Relaxed structures: F-43m ZnSe(110) on Ibam SiSe2(010)

3 cells of ZnSe(110) on 2 of SiSe2(010), with [001] along [001]; the film is strained by +3.6% and +0.3% in the plane and −1.6% along its normal. The learned potential PET-MAD placed the film on the substrate, for up to three pairs of terminations. DFT then relaxed up to 6 Å on each side of the interface, with the rest of the substrate held and the rest of the film rigid, and the same atoms of each slab alone.

The strained slab of F-43m ZnSe(110) alone (30 Se and 30 Zn atoms), relaxed in r2SCAN+rVV10:
60
Lattice="5.8508 0 0 0 12.0155 0 0 0 32" pbc="T T F"
Se 1.687 2.991 7.047
Se 1.688 6.995 7.048
Se 1.689 11 7.045
Zn 0.556 0.987 7.67
Zn 0.555 4.994 7.671
Zn 0.555 8.998 7.671
Se 4.508 0.987 9.14
Zn 3.063 2.992 9.055
Se 4.507 4.992 9.144
Zn 3.06 6.995 9.059
Se 4.507 8.996 9.14
Zn 3.061 11.001 9.056
Zn 0.151 0.984 11.113
Se 1.603 2.983 11.078
Zn 0.152 4.985 11.116
Se 1.601 6.989 11.079
Zn 0.151 8.993 11.114
Se 1.603 10.996 11.078
Se 4.51 0.977 13.053
Zn 3.064 2.98 13.054
Se 4.51 4.982 13.053
Zn 3.064 6.985 13.054
Se 4.51 8.988 13.053
Zn 3.064 10.99 13.054
Zn 0.139 0.978 15.018
Se 1.585 2.98 15.018
Zn 0.139 4.983 15.018
Se 1.585 6.985 15.018
Zn 0.139 8.988 15.018
Se 1.585 10.99 15.018
Se 4.51 0.977 16.983
Zn 3.064 2.98 16.983
Se 4.51 4.982 16.983
Zn 3.064 6.985 16.983
Se 4.51 8.988 16.983
Zn 3.064 10.99 16.983
Zn 0.139 0.978 18.948
Se 1.585 2.98 18.947
Zn 0.139 4.983 18.948
Se 1.585 6.985 18.947
Zn 0.139 8.988 18.948
Se 1.585 10.99 18.947
Se 4.525 0.982 20.923
Zn 3.073 2.986 20.887
Se 4.525 4.988 20.923
Zn 3.073 6.991 20.887
Se 4.525 8.993 20.923
Zn 3.073 10.996 20.887
Zn 0.133 0.987 22.944
Se 1.581 2.989 22.861
Zn 0.133 4.992 22.944
Se 1.581 6.994 22.861
Zn 0.133 8.997 22.944
Se 1.581 10.999 22.861
Zn 3.478 2.99 24.332
Zn 3.478 6.995 24.332
Zn 3.478 11 24.332
Se 4.612 0.987 24.954
Se 4.612 4.992 24.954
Se 4.612 8.997 24.954
